Relaxed structures: In0.1875Al0.75Ga0.0625As0.9375P0.0625/AlAs on GaAs(110)

Each layer is strained to the substrate's lattice, and an alloy is one quasirandom cell.

Bulk In0.1875Al0.75Ga0.0625As0.9375P0.0625, strained in its (110) plane (12 Al, 15 As, 1 Ga, 3 In and 1 P atoms), relaxed in r2SCAN+rVV10:
32
Lattice="7.9917 0 0 0 11.302 0 0 0 8.1719" pbc="T T T"
In 3.997 0.022 1.019
In 0 0.055 0.978
As 1.898 4.129 1.012
As 6.094 4.13 1.012
Al 0.002 5.649 1.021
In 3.995 5.654 1.017
As 1.988 9.721 1.016
As 6.004 9.717 1.019
Al 1.983 2.859 3.106
Al 6.009 2.86 3.107
As -0.001 7.027 3.074
Al 1.972 8.469 3.11
Al 6.019 8.472 3.113
As 0.001 1.461 3.174
As 3.996 1.487 3.166
As 3.996 7.118 3.175
Al 3.996 0.008 5.114
As 1.991 4.262 5.113
As 6 4.264 5.115
Al 0.001 5.662 5.106
Al 3.993 5.651 5.112
As 1.977 9.914 5.112
As 6.014 9.914 5.117
Al -0.001 0.045 5.154
P -0.001 1.472 7.039
As 4 7.112 7.042
As 3.996 1.493 7.051
Al 1.943 2.824 7.103
Al 6.048 2.825 7.103
As 7.988 7.025 7.139
Ga 1.98 8.459 7.103
Al 6.013 8.468 7.107

A superlattice of the two layers (56 Al, 62 As, 2 Ga, 6 In and 2 P atoms), relaxed in r2SCAN:
128
Lattice="7.9917 0 0 0 11.302 0 0 0 32.3974" pbc="T T T"
In 3.995 0.015 1.041
In 7.991 0.012 1.046
In 3.995 5.669 1.045
As 1.904 4.136 1.054
As 6.086 4.135 1.055
Al 7.991 5.644 1.056
As 1.999 9.691 1.056
As 5.991 9.69 1.056
Al 1.984 2.85 3.14
Al 6.007 2.85 3.141
As 7.991 7.019 3.112
As 0 1.452 3.219
As 3.995 1.475 3.195
As 3.995 7.106 3.222
Al 1.975 8.459 3.156
Al 6.015 8.459 3.156
Al 0.001 5.649 5.14
Al 3.996 11.3 5.148
Al 7.991 0.039 5.202
As 1.99 4.247 5.151
As 6.001 4.249 5.152
Al 3.994 5.634 5.155
As 1.976 9.907 5.152
As 6.015 9.905 5.154
P 0 1.457 7.092
As 3.997 1.479 7.089
Al 1.943 2.81 7.14
Al 6.049 2.811 7.14
As 4.002 7.096 7.087
Ga 1.982 8.449 7.139
Al 6.013 8.457 7.141
As 7.988 7.014 7.172
In 0 0.043 9.21
In 3.998 0.013 9.237
As 1.898 4.115 9.219
As 6.096 4.116 9.219
Al 0.003 5.634 9.222
In 3.997 5.641 9.242
As 1.991 9.708 9.225
As 6.003 9.703 9.226
Al 1.982 2.854 11.316
Al 6.013 2.854 11.317
As 0 7.005 11.274
Al 1.974 8.449 11.311
Al 6.02 8.452 11.313
As 0.002 1.452 11.41
As 3.997 1.487 11.383
As 3.997 7.096 11.412
Al 3.997 0.001 13.324
As 1.992 4.242 13.331
As 6.001 4.243 13.332
Al 0.002 5.653 13.315
As 1.984 9.907 13.295
As 6.009 9.904 13.3
Al 0 0.036 13.396
Al 3.996 5.644 13.367
P 0 1.421 15.333
As 3.996 1.414 15.324
Al 1.957 2.791 15.313
Al 6.036 2.791 15.313
As 4.001 7.077 15.342
As 7.989 7.077 15.309
Ga 2 8.49 15.305
Al 5.994 8.496 15.308
Al 0 0.046 17.277
Al 3.996 0.008 17.322
As 1.991 4.23 17.305
As 6.001 4.232 17.304
Al 3.994 5.644 17.32
Al 0.002 5.659 17.312
As 1.988 9.913 17.307
As 6.004 9.912 17.307
As 0.001 1.422 19.307
As 3.996 1.422 19.324
Al 1.996 2.838 19.321
Al 5.995 2.838 19.319
As 0 7.07 19.317
As 3.996 7.073 19.311
Al 1.994 8.49 19.308
Al 5.997 8.491 19.31
Al 0 0.009 21.311
Al 3.996 0.011 21.325
As 1.999 4.251 21.324
As 5.993 4.25 21.323
Al 0 5.665 21.326
Al 3.996 5.668 21.319
As 1.998 9.895 21.32
As 5.993 9.895 21.322
As 0 1.423 23.314
As 3.995 1.424 23.328
Al 1.997 2.84 23.33
Al 5.994 2.84 23.329
As 0 7.071 23.335
As 3.995 7.075 23.323
Al 1.997 8.489 23.331
Al 5.994 8.489 23.332
Al -0.001 0.015 25.318
Al 3.995 0.012 25.33
As 1.998 4.247 25.34
As 5.993 4.247 25.34
Al -0.001 5.666 25.346
Al 3.995 5.665 25.324
As 1.996 9.9 25.337
As 5.995 9.9 25.338
As -0.001 1.422 27.319
As 3.995 1.413 27.337
Al 1.999 2.833 27.345
Al 5.991 2.833 27.345
As 3.995 7.084 27.317
As -0.001 7.082 27.352
Al 1.997 8.497 27.352
Al 5.993 8.497 27.352
Al -0.001 0.01 29.318
Al 3.995 0.009 29.347
As 1.997 4.257 29.344
As 5.993 4.258 29.344
Al 3.995 5.661 29.305
Al -0.001 5.661 29.351
As 1.991 9.897 29.374
As 6 9.897 29.374
As 3.995 1.49 31.291
As 7.991 1.461 31.272
As 3.995 7.101 31.262
Al 1.984 2.861 31.358
Al 6.006 2.862 31.358
As -0.001 7.01 31.396
Al 1.978 8.449 31.362
Al 6.012 8.449 31.362
